Relaxed structures from a DFT study of these cases:
- an O vacancy with added N near the interface of amorphous HfO2 on amorphous In3GaZn2O8
- an O vacancy near the interface of amorphous HfO2 on amorphous In3GaZn2O8

They can include metastable forms and reference structures, such as a clean host or a free molecule. Learned potentials proposed many of the starting structures, and made any amorphous part.

A periodic cell (Ga10Hf40In30NO159Zn20, charge +2, net moment 1 μB), relaxed in HSE06:
260
Lattice="11 0 0 0 11 0 0 0 26.6804" pbc="T T T"
In 1.71 9.277 0.209
O 3.096 0.366 0.347
O 4.348 5.863 0.313
N 4.417 0.285 0.569
Ga 0.855 4.031 0.716
O 3.522 8.409 0.733
O 10.484 5.345 0.844
In 9.54 1.961 1.107
O 0.41 7.794 1.127
Zn 4.969 2.08 1.286
O 6.865 9.944 1.291
O 7.056 5.324 1.399
Zn 6.858 7.373 1.356
O 8.815 7.471 1.589
In 9.828 9.351 1.812
O 1.954 5.062 1.91
O 0.829 10.223 1.944
O 0.548 2.634 1.957
In 3.7 6.574 2.093
In 4.877 9.591 2.095
In 8.903 5.343 2.335
In 1.819 1.015 2.398
Ga 0.777 6.445 2.382
O 9.234 0.292 2.462
Zn 7.236 0.413 2.468
O 6.493 2.324 2.526
Zn 6.03 4.201 2.54
O 3.531 2.219 2.65
O 9.133 3.251 2.792
O 5.409 7.654 2.753
O 3.162 10.429 3.139
O 2.151 7.324 3.261
Zn 3.042 3.942 3.352
O 4.642 5.1 3.448
O 10.513 5.96 3.616
O 5.794 10.766 3.695
In 1.601 9.192 3.787
O 10.333 9.084 3.919
Zn 4.265 0.898 4.018
In 10.993 3.48 4.046
Zn 7.775 2.495 4.058
O 7.908 5.65 4.237
O 0.672 1.311 4.304
In 9.952 0.101 4.564
In 5.757 6.644 4.694
In 9.23 7.398 4.689
O 1.831 4.091 4.792
O 7.286 8.151 4.835
O 8.046 0.726 4.958
In 6.643 9.951 5.438
O 3.457 1.357 5.636
O 9.764 3.69 5.647
O 7.038 3.132 5.73
O 3.829 6.952 5.694
O 1.848 9.271 5.82
Ga 8.06 4.699 5.891
In 1.526 1.11 6.324
In 2.604 5.314 6.29
O 6.329 5.574 6.361
O 4.75 9.724 6.413
O 10.671 0.027 6.536
O 9.878 7.923 6.561
Ga 3.366 8.483 6.606
Zn 5.49 3.598 6.937
Ga 4.249 0.406 7.04
In 7.62 1.465 7.008
Zn 0.304 9.146 7.023
O 7.51 10.395 7.247
O 5.572 1.583 7.441
O 3.843 4.313 7.539
O 8.821 5.316 7.47
O 0.992 5.536 7.501
In 10.572 3.979 7.694
O 0.849 2.263 7.94
O 2.699 0.254 7.974
Ga 9.138 7.048 7.966
O 9.105 2.329 8.077
Zn 6.337 6.073 8.196
O 2.825 8.094 8.316
In 10.285 0.576 8.593
O 7.527 7.569 8.741
O 6.336 4.1 8.82
O 0.449 9.761 8.884
Zn 1.452 6.718 9.021
In 7.035 9.664 9.119
O 10.401 7.033 9.306
Zn 2.111 1.937 9.402
Zn 5.452 1.353 9.488
In 4.306 4.471 9.602
In 2.565 9.772 9.586
O 5.047 10.417 9.568
O 7.324 1.295 9.717
In 8.029 3.393 9.766
O 10.041 4.252 9.806
O 5.263 6.423 9.846
O 9.028 10.057 9.762
O 3.979 2.457 9.894
O 2.646 5.667 10.27
Ga 10.477 8.807 10.291
O 10.435 1.209 10.531
O 1.308 8.052 10.738
O 2.307 0.453 10.773
Ga 9.797 5.915 10.799
In 6.996 7.054 11.007
In 3.767 7.194 11.135
O 1.651 2.975 11.202
O 8.006 5.274 11.166
O 6.632 9.064 11.174
In 8.529 0.61 11.263
O 9.154 7.669 11.341
O 3.57 9.158 11.534
Ga 5.16 10.137 11.535
In 10.615 3.041 11.592
O 8.523 2.721 11.776
Zn 0.75 0.385 11.874
In 3.557 1.925 11.938
O 4.047 4.08 12.09
In 2.029 4.794 12.125
O 10.785 9.695 12.111
O 5.426 0.895 12.202
O 10.872 5.245 12.183
O 5.392 6.755 12.545
In 1.294 8.321 12.813
Zn 8.046 4.22 12.906
O 8.039 10.707 13.012
In 9.102 8.811 13.097
O 10.822 1.53 13.164
O 2.591 6.608 13.188
Ga 4.976 5.1 13.263
O 2.617 1.016 13.574
O 5.194 9.872 13.663
O 6.386 4.086 13.781
O 10.677 7.497 13.885
O 1.234 3.947 13.96
Zn 5.864 8.066 13.962
O 7.716 7.743 14.094
Hf 6.363 0.421 14.193
Zn 3.37 10.372 14.329
O 9.182 4.619 14.42
Hf 10.965 5.587 14.383
Zn 9.791 0.752 14.699
Hf 1.193 2.046 14.682
O 2.219 8.774 14.677
O 4.32 5.296 15
O 5.202 1.926 15.076
Hf 3.139 6.986 15.337
O 8.083 0.428 15.375
O 0.494 10.971 15.393
Zn 8.287 6.707 15.551
O 10.441 2.46 15.656
Hf 5.825 3.888 15.748
O 4.888 7.985 15.652
O 1.484 5.923 15.829
O 2.468 2.39 16.23
O 5.872 10.774 16.178
O 10.002 5.948 16.27
O 3.12 10.725 16.288
O 7.481 2.787 16.363
Hf 9.237 3.865 16.423
O 6.969 5.427 16.372
Hf 1.371 9.737 16.64
Hf 4.344 1.218 16.825
O 7.637 7.926 17.053
Hf 5.815 8.934 17.172
Hf 7.782 0.9 17.291
O 4.69 3.386 17.334
O 2.516 7.823 17.283
O 10.806 8.29 17.373
O 0.13 4.107 17.603
Hf 0.642 6.42 17.641
O 9.469 10.663 17.655
Hf 2 3.31 17.907
O 9.249 2.061 18.216
O 8.61 4.629 18.223
O 5.947 1.265 18.318
Hf 7.062 6.014 18.332
Hf 9.039 8.787 18.322
O 5.301 7.367 18.387
O 4.497 9.878 18.51
O 7.222 10.013 18.504
O 1.286 10.652 18.466
O 3.361 1.897 18.667
O 2.195 5.176 18.708
O 0.895 2.111 19.13
Hf 10.479 0.545 19.2
O 5.973 4.81 19.345
Hf 3.61 8.115 19.306
Hf 5.241 2.992 19.407
Hf 10.026 3.661 19.401
O 10.675 5.874 19.492
O 8.343 7.166 19.478
O 1.492 7.694 19.719
Hf 2.492 0.653 20.042
O 9.988 9.46 20.016
Hf 5.908 10.692 19.998
O 6.794 2.432 20.529
Hf 1.53 5.763 20.612
O 4.511 1.032 20.693
O 9.8 1.917 20.668
O 3.633 6.599 20.684
O 2.737 9.685 20.705
O 8.725 4.472 20.754
O 5.113 9.006 20.859
O 0.642 0.162 20.972
O 0.485 3.989 20.983
O 4.286 3.677 21.136
Hf 9.307 6.319 21.1
Hf 0.731 9.048 21.141
O 7.343 10.644 21.35
O 2.304 1.869 21.719
O 0.117 6.939 21.876
Hf 0.297 2.15 21.986
Hf 7.463 3.482 21.994
O 8.055 7.581 22.069
Hf 4.379 5.459 22.212
O 6.394 5.198 22.38
O 2.268 5.582 22.512
Hf 3.943 9.077 22.493
Hf 4.177 2.123 22.565
Hf 8.279 9.504 22.562
O 1.987 8.527 22.788
O 10.308 9.342 22.784
O 4.376 10.958 23.041
O 8.828 5.343 23.103
O 6.206 2.311 23.299
O 8.892 2.619 23.272
O 4.853 7.381 23.286
O 0.304 0.806 23.63
O 4.026 3.974 23.633
O 0.43 3.318 23.737
Hf 7.234 6.601 23.777
Hf 1.342 6.829 23.773
O 7.33 8.68 24.169
O 8.658 10.857 24.21
O 3.13 1.673 24.474
Hf 9.715 4.204 24.513
Hf 10.577 10.183 24.608
Hf 7.627 1.694 24.665
O 10.96 5.834 24.904
O 3.662 9.209 24.857
O 5.729 5.742 24.974
O 2.841 6.301 24.999
Hf 4.2 0.077 25.091
O 6.19 0.213 25.136
Hf 1.185 1.963 25.078
O 0.549 8.357 25.199
O 8.069 3.501 25.521
O 8.419 6.342 25.463
Hf 3.864 4.412 25.576
Hf 4.504 7.424 25.574
O 0.819 0.087 25.977
Hf 7.421 9.829 25.988
O 10.627 2.894 26.183
O 2.168 3.515 26.201
Zn 6.74 4.661 26.291
Hf 10.074 7.078 26.305
O 9.411 9.226 26.289
O 6.186 8.186 26.377
O 8.267 0.928 26.527
O 5.211 3.235 26.478

A periodic cell (Ga10Hf40In30NO159Zn20, charge +1), relaxed in HSE06:
260
Lattice="11 0 0 0 11 0 0 0 26.6804" pbc="T T T"
O 5.209 3.399 0.081
O 3.018 0.173 0.34
O 4.352 5.895 0.332
In 1.682 9.325 0.271
N 4.471 0.083 0.62
Ga 0.848 4.049 0.72
O 3.432 8.3 0.717
O 10.463 5.331 0.847
In 9.523 2.014 1.116
O 0.435 7.767 1.104
Zn 4.911 1.861 1.212
O 7.045 5.429 1.395
Zn 6.888 7.513 1.417
O 7.392 9.763 1.389
O 8.868 7.432 1.549
In 9.616 9.437 1.81
O 1.94 5.064 1.922
O 0.522 2.65 1.95
Zn 5.789 4.136 2.039
O 0.688 10.22 1.957
In 3.648 6.569 2.116
In 4.702 9.563 2.083
In 1.76 0.987 2.346
Zn 7.2 0.394 2.421
O 6.462 2.273 2.429
In 8.861 5.351 2.352
Ga 0.746 6.445 2.379
O 9.231 0.434 2.513
O 3.477 2.174 2.612
O 5.362 7.691 2.75
O 9.094 3.286 2.814
O 3.032 10.408 3.183
Zn 3.05 3.902 3.343
O 4.657 5.057 3.341
O 2.1 7.328 3.297
O 10.498 5.954 3.625
O 5.734 10.723 3.611
In 1.458 9.18 3.784
O 10.217 9.121 3.919
Zn 4.206 0.871 3.974
Zn 7.618 2.52 3.977
In 10.969 3.506 4.036
O 0.64 1.342 4.309
O 7.924 5.676 4.277
In 9.895 0.167 4.56
In 5.765 6.566 4.633
In 9.201 7.409 4.7
O 1.831 4.075 4.783
O 7.24 8.129 4.834
O 7.953 0.717 4.94
In 6.596 9.94 5.385
O 3.442 1.371 5.608
O 7.038 3.128 5.718
O 9.782 3.711 5.676
O 3.829 6.92 5.673
O 1.8 9.234 5.814
Ga 8.069 4.684 5.893
In 1.502 1.138 6.296
In 2.591 5.304 6.273
O 6.306 5.545 6.355
O 4.707 9.73 6.371
O 10.64 0.04 6.529
O 9.859 7.919 6.574
Ga 3.342 8.463 6.559
Zn 5.483 3.604 6.915
Ga 4.225 0.413 7
In 7.601 1.446 6.971
Zn 0.275 9.157 7.019
O 7.452 10.377 7.225
O 5.553 1.58 7.431
O 3.823 4.29 7.529
O 8.789 5.306 7.497
O 0.992 5.53 7.507
In 10.562 3.981 7.699
O 0.829 2.259 7.944
O 2.685 0.271 7.955
Ga 9.125 7.039 7.972
O 9.07 2.314 8.075
Zn 6.333 6.066 8.18
O 2.831 8.092 8.293
In 10.275 0.579 8.586
O 6.322 4.089 8.822
O 7.514 7.563 8.751
O 0.446 9.764 8.883
Zn 1.459 6.723 9.01
In 7.019 9.666 9.106
O 10.394 7.023 9.308
Zn 2.11 1.925 9.388
Zn 5.431 1.339 9.459
In 4.298 4.465 9.581
In 2.581 9.772 9.559
O 5.014 10.404 9.576
O 7.297 1.27 9.732
In 8.014 3.373 9.76
O 10.031 4.236 9.809
O 5.259 6.417 9.841
O 9.02 10.046 9.753
O 3.972 2.452 9.896
O 2.647 5.658 10.267
Ga 10.478 8.802 10.281
O 10.421 1.198 10.531
O 1.31 8.044 10.723
O 2.308 0.441 10.765
Ga 9.792 5.905 10.796
In 6.995 7.052 10.992
In 3.77 7.185 11.135
O 1.644 2.962 11.199
O 8.002 5.268 11.17
O 6.625 9.064 11.166
In 8.517 0.592 11.261
O 9.15 7.662 11.34
Ga 5.151 10.13 11.54
In 10.607 3.028 11.592
O 3.562 9.146 11.551
O 8.514 2.709 11.777
Zn 0.747 0.378 11.86
In 3.556 1.917 11.932
O 4.044 4.068 12.102
In 2.029 4.783 12.117
O 10.789 9.686 12.102
O 5.422 0.884 12.217
O 10.871 5.234 12.179
O 5.398 6.747 12.547
In 1.312 8.321 12.798
Zn 8.046 4.214 12.907
O 8.047 10.695 13.02
In 9.113 8.799 13.096
O 10.83 1.517 13.165
O 2.593 6.597 13.18
Ga 4.977 5.093 13.268
O 2.627 1.01 13.575
O 5.204 9.861 13.672
O 6.391 4.087 13.793
O 10.694 7.493 13.875
O 1.239 3.937 13.958
Zn 5.872 8.053 13.967
O 7.727 7.741 14.105
Hf 6.37 0.415 14.2
Zn 3.38 10.368 14.329
O 9.193 4.607 14.419
Hf 10.975 5.582 14.377
Zn 9.804 0.737 14.704
Hf 1.203 2.038 14.684
O 2.233 8.771 14.664
O 4.325 5.295 15.007
O 5.216 1.924 15.091
Hf 3.144 6.99 15.338
O 8.091 0.438 15.38
O 0.508 10.96 15.397
Zn 8.299 6.707 15.563
O 10.453 2.449 15.66
O 4.9 7.978 15.662
Hf 5.83 3.892 15.763
O 1.494 5.913 15.819
O 2.479 2.378 16.232
O 5.885 10.769 16.184
O 10.017 5.947 16.262
O 3.138 10.718 16.291
O 7.492 2.796 16.375
Hf 9.257 3.861 16.425
O 6.971 5.436 16.382
Hf 1.391 9.732 16.656
Hf 4.357 1.212 16.837
O 7.654 7.93 17.06
Hf 5.829 8.931 17.18
Hf 7.797 0.907 17.3
O 4.686 3.389 17.344
O 2.511 7.82 17.264
O 10.818 8.29 17.379
O 0.155 4.11 17.597
Hf 0.665 6.42 17.638
O 9.484 10.672 17.66
Hf 2.029 3.314 17.907
O 9.268 2.071 18.216
O 8.639 4.641 18.218
O 5.961 1.268 18.324
Hf 7.085 6.014 18.342
Hf 9.056 8.795 18.331
O 5.324 7.371 18.406
O 4.517 9.88 18.516
O 7.238 10.018 18.511
O 1.306 10.66 18.47
O 3.379 1.894 18.678
O 2.214 5.181 18.706
O 0.916 2.125 19.129
Hf 10.503 0.555 19.204
O 5.996 4.801 19.341
Hf 5.254 2.989 19.434
Hf 10.056 3.671 19.403
Hf 3.654 8.122 19.362
O 10.704 5.886 19.491
O 8.367 7.171 19.482
O 1.538 7.707 19.732
O 10.017 9.469 20.012
Hf 5.922 10.694 20.009
Hf 2.514 0.668 20.07
O 6.826 2.431 20.526
Hf 1.56 5.772 20.621
O 4.533 1.036 20.71
O 9.826 1.929 20.669
O 8.743 4.482 20.743
O 3.661 6.569 20.69
O 2.759 9.708 20.724
O 5.118 9.009 20.868
O 0.66 0.176 20.975
O 0.506 4 20.985
Hf 9.336 6.325 21.108
Hf 0.756 9.06 21.15
O 4.326 3.673 21.176
O 7.36 10.64 21.356
O 2.327 1.885 21.74
O 0.145 6.95 21.874
Hf 0.315 2.164 22.006
Hf 7.489 3.487 21.993
O 8.075 7.596 22.059
Hf 4.389 5.46 22.263
O 6.413 5.196 22.39
O 2.281 5.577 22.524
Hf 3.962 9.102 22.542
Hf 4.199 2.114 22.621
Hf 8.305 9.512 22.576
O 2.013 8.529 22.785
O 10.328 9.354 22.773
O 8.855 5.36 23.086
O 4.39 10.985 23.078
O 6.24 2.315 23.299
O 8.926 2.633 23.264
O 4.889 7.384 23.258
O 0.371 0.807 23.626
O 0.447 3.333 23.745
O 4.076 3.969 23.692
Hf 7.247 6.615 23.753
Hf 1.369 6.841 23.796
O 7.364 8.675 24.188
O 8.685 10.87 24.203
O 3.167 1.68 24.542
Hf 9.738 4.225 24.523
Hf 10.614 10.189 24.618
Hf 7.66 1.697 24.661
O 3.701 9.198 24.815
O 10.97 5.864 24.906
O 5.746 5.801 24.99
O 2.874 6.288 24.988
Hf 1.199 1.975 25.104
Hf 4.21 0.065 25.188
O 6.211 0.248 25.167
O 0.611 8.393 25.194
O 8.064 3.511 25.505
O 8.422 6.305 25.458
Hf 3.891 4.435 25.641
Hf 4.498 7.451 25.619
O 0.72 0.17 26.023
Hf 7.463 9.853 25.994
O 10.618 2.925 26.168
O 2.172 3.544 26.21
Zn 6.92 4.866 26.248
O 9.444 9.2 26.213
Hf 10.091 7.105 26.336
O 6.125 8.327 26.437
O 8.282 0.937 26.524

A periodic cell (Ga10Hf40In30NO159Zn20, charge +1), relaxed in HSE06:
260
Lattice="11 0 0 0 11 0 0 0 26.6804" pbc="T T T"
N 2.769 0.258 0.178
O 4.381 5.774 0.325
In 1.786 9.274 0.308
O 4.229 0.195 0.552
Ga 0.838 4.079 0.732
O 3.584 8.289 0.723
O 10.485 5.405 0.889
In 9.686 1.816 1.006
O 0.423 7.796 1.127
Zn 4.896 2.031 1.167
O 6.764 9.95 1.243
O 7.057 5.292 1.424
Zn 6.856 7.339 1.385
O 8.805 7.458 1.608
In 9.81 9.324 1.832
O 0.572 2.62 1.929
O 1.941 5.07 1.944
O 0.759 10.184 2.02
In 1.87 0.964 2.113
In 3.695 6.524 2.095
In 4.835 9.555 2.064
O 9.188 0.258 2.438
Zn 7.203 0.44 2.352
In 8.909 5.279 2.356
Ga 0.761 6.461 2.411
O 6.415 2.29 2.479
Zn 5.98 4.158 2.51
O 3.531 2.196 2.58
O 9.149 3.183 2.775
O 5.407 7.618 2.765
O 3.15 10.402 3.083
Zn 3.015 3.885 3.341
O 2.153 7.349 3.257
O 4.618 5.057 3.46
O 10.495 5.975 3.636
O 5.778 10.758 3.649
In 1.582 9.216 3.8
Zn 4.225 0.879 3.958
Zn 7.742 2.451 3.989
In 10.987 3.375 4.03
O 10.293 9.067 3.952
O 7.897 5.628 4.24
O 0.655 1.283 4.291
In 9.941 0.093 4.535
In 5.75 6.61 4.69
In 9.211 7.382 4.695
O 1.815 4.043 4.791
O 8.033 0.707 4.945
O 7.264 8.121 4.872
In 6.625 9.95 5.389
O 3.446 1.343 5.595
O 9.781 3.687 5.65
O 7.039 3.107 5.686
O 3.82 6.923 5.704
O 1.843 9.264 5.831
Ga 8.071 4.664 5.872
In 1.509 1.109 6.29
In 2.591 5.281 6.269
O 6.317 5.531 6.359
O 4.737 9.714 6.391
O 10.65 0.018 6.534
O 9.874 7.904 6.57
Ga 3.363 8.464 6.599
Zn 5.492 3.591 6.908
Ga 4.239 0.404 6.994
In 7.621 1.448 6.968
Zn 0.282 9.146 7.012
O 7.474 10.381 7.227
O 5.567 1.574 7.421
O 3.832 4.279 7.523
O 8.803 5.298 7.469
O 0.998 5.519 7.506
In 10.567 3.969 7.683
O 0.839 2.248 7.933
O 2.702 0.265 7.957
Ga 9.134 7.028 7.966
O 9.083 2.314 8.073
Zn 6.351 6.052 8.186
O 2.839 8.085 8.321
In 10.285 0.569 8.583
O 7.524 7.555 8.747
O 6.331 4.081 8.816
O 0.456 9.752 8.883
Zn 1.457 6.712 9.014
In 7.03 9.661 9.104
O 10.399 7.016 9.306
Zn 2.117 1.926 9.382
Zn 5.44 1.338 9.454
In 4.303 4.46 9.578
In 2.581 9.776 9.566
O 5.03 10.403 9.573
O 7.307 1.271 9.729
In 8.023 3.369 9.76
O 10.035 4.236 9.802
O 5.266 6.409 9.838
O 9.028 10.043 9.753
O 3.979 2.449 9.894
O 2.652 5.653 10.267
Ga 10.484 8.796 10.283
O 10.428 1.197 10.527
O 1.307 8.033 10.734
O 2.308 0.446 10.766
Ga 9.797 5.903 10.796
In 6.998 7.049 10.996
In 3.771 7.186 11.121
O 1.65 2.966 11.196
O 8.006 5.266 11.167
O 6.632 9.061 11.166
In 8.525 0.592 11.26
O 9.155 7.66 11.34
O 3.566 9.147 11.539
Ga 5.158 10.129 11.537
In 10.613 3.03 11.585
O 8.52 2.709 11.775
Zn 0.75 0.38 11.867
In 3.558 1.917 11.933
O 4.045 4.067 12.104
In 2.031 4.784 12.122
O 10.791 9.687 12.105
O 5.424 0.885 12.213
O 10.873 5.234 12.18
O 5.394 6.749 12.541
In 1.307 8.316 12.805
Zn 8.054 4.213 12.908
O 8.049 10.699 13.02
In 9.111 8.801 13.095
O 10.825 1.524 13.164
O 2.589 6.596 13.192
Ga 4.978 5.096 13.266
O 2.619 1.01 13.573
O 5.198 9.861 13.663
O 6.395 4.093 13.788
O 10.687 7.493 13.88
O 1.237 3.94 13.962
Zn 5.867 8.054 13.965
O 7.722 7.744 14.101
Hf 6.366 0.413 14.2
Zn 3.375 10.367 14.33
O 9.195 4.611 14.422
Hf 10.976 5.584 14.383
Zn 9.792 0.748 14.699
Hf 1.196 2.039 14.687
O 2.227 8.77 14.672
O 4.328 5.298 15.005
O 5.218 1.927 15.082
Hf 3.143 6.988 15.341
O 8.085 0.434 15.385
O 0.495 10.964 15.393
Zn 8.299 6.716 15.562
O 10.446 2.452 15.667
O 4.896 7.98 15.66
Hf 5.837 3.892 15.757
O 1.492 5.922 15.834
O 2.473 2.393 16.227
O 5.868 10.765 16.172
O 10.013 5.952 16.267
O 3.119 10.727 16.287
O 7.495 2.797 16.376
Hf 9.252 3.873 16.434
O 6.981 5.434 16.379
Hf 1.374 9.739 16.653
Hf 4.352 1.214 16.829
O 7.652 7.931 17.064
Hf 5.825 8.934 17.182
Hf 7.798 0.91 17.305
O 4.691 3.39 17.333
O 2.516 7.83 17.285
O 10.809 8.292 17.384
O 0.142 4.115 17.604
Hf 0.651 6.419 17.652
O 9.485 10.674 17.67
Hf 2.016 3.316 17.909
O 9.252 2.068 18.247
O 8.633 4.642 18.229
O 5.959 1.268 18.31
Hf 7.084 6.021 18.34
Hf 9.05 8.799 18.341
O 5.313 7.38 18.402
O 4.506 9.891 18.51
O 7.233 10.021 18.505
O 1.294 10.661 18.469
O 3.37 1.892 18.66
O 2.197 5.184 18.712
O 0.9 2.123 19.119
Hf 10.492 0.557 19.222
O 5.987 4.814 19.334
Hf 3.613 8.135 19.324
Hf 5.255 2.995 19.412
Hf 10.054 3.67 19.424
O 10.692 5.873 19.509
O 8.359 7.174 19.49
O 1.498 7.711 19.735
Hf 2.51 0.654 20.047
O 10.003 9.474 20.03
Hf 5.923 10.7 20.009
O 6.817 2.436 20.519
Hf 1.542 5.78 20.628
O 4.528 1.042 20.686
O 9.836 1.931 20.705
O 3.638 6.598 20.665
O 2.749 9.692 20.712
O 8.74 4.477 20.755
O 5.128 9.025 20.87
O 0.66 0.172 20.984
O 0.51 3.991 21.011
O 4.291 3.69 21.112
Hf 9.319 6.329 21.125
Hf 0.738 9.067 21.178
O 7.37 10.657 21.346
O 2.316 1.902 21.681
O 0.126 6.972 21.888
Hf 0.337 2.151 22.035
Hf 7.49 3.47 21.999
O 8.074 7.606 22.076
Hf 4.408 5.477 22.195
O 6.421 5.19 22.368
O 2.281 5.633 22.528
Hf 3.97 9.085 22.529
Hf 4.173 2.147 22.57
Hf 8.298 9.529 22.583
O 2.014 8.548 22.802
O 10.309 9.396 22.826
O 4.303 10.997 23.038
O 8.844 5.371 23.086
O 4.899 7.349 23.246
O 6.197 2.312 23.277
O 8.887 2.62 23.308
O 4.037 4.012 23.597
O 0.521 0.74 23.685
O 0.415 3.302 23.775
Hf 7.232 6.609 23.771
Hf 1.375 6.873 23.802
O 7.3 8.7 24.155
O 8.63 10.894 24.239
O 3.132 1.765 24.442
Hf 9.704 4.242 24.538
Hf 7.566 1.727 24.708
Hf 10.557 10.268 24.697
O 3.803 9.181 24.797
O 10.96 5.916 24.908
O 5.737 5.727 24.964
O 2.855 6.313 25.016
Hf 4.118 0.115 25.101
O 6.111 0.241 25.195
Hf 1.182 2 25.175
O 0.613 8.508 25.259
O 8.036 3.539 25.491
O 8.432 6.32 25.455
Hf 3.882 4.381 25.553
Hf 4.534 7.397 25.593
Hf 7.374 9.829 25.975
O 0.223 0.483 26.216
O 10.603 3.091 26.194
O 2.178 3.562 26.235
Zn 6.731 4.674 26.31
Hf 10.057 7.111 26.333
O 9.351 9.202 26.297
O 5.242 3.158 26.369
O 6.242 8.117 26.371
O 8.161 0.964 26.567
